Relaxed structures: bilayer ZnPSe3

The layers stand free in vacuum.

One layer alone (2 P, 6 Se and 2 Zn atoms), relaxed in r2SCAN+rVV10:
10
Lattice="6.3566 -0.0365 0 -3.1228 5.5368 0 0 0 25.92" pbc="T T F"
Se 3.854 4.035 14.274
Se 0.456 2.107 14.819
Se 3.877 0.15 14.894
P -0.593 3.959 15.284
Zn 2.742 2.301 15.648
Zn 5.056 0.117 17.134
P -1.088 4.029 17.497
Se 3.92 2.265 17.886
Se 0.986 0.345 17.965
Se 0.822 3.917 18.507
